Relaxed crystal structures

RbFeO3 (P63/mmc), relaxed in r2SCAN+U:
{"group": "P6_3/mmc", "cell": {"a": 6.032, "c": 4.833}, "sites": [["Rb", "2d", "1/3", "2/3", 0.75], ["Fe", "2a", 0, 0, 0], ["O", "6h", 0.1348, 0.2696, 0.25]]}

Rb2MnO3 (Cmcm), relaxed in r2SCAN+U:
{"group": "Cmcm", "cell": {"a": 10.314, "b": 7.195, "c": 5.426}, "sites": [["Rb", "8g", 0.1621, 0.1481, 0.25], ["Mn", "4c", 0, 0.5642, 0.25], ["O", "4c", 0, 0.8086, 0.25], ["O", "8e", 0.3799, 0, 0]]}

Cs2FeO3 (C2/c), relaxed in r2SCAN+U:
{"group": "C2/c", "cell": {"a": 11.024, "b": 7.793, "c": 5.419, "beta": 90.55}, "sites": [["Cs", "8f", 0.1598, 0.1556, 0.2438], ["Fe", "4e", 0, 0.5712, 0.25], ["O", "4e", 0, 0.8039, 0.25], ["O", "8f", 0.1102, 0.4737, 0.5019]]}
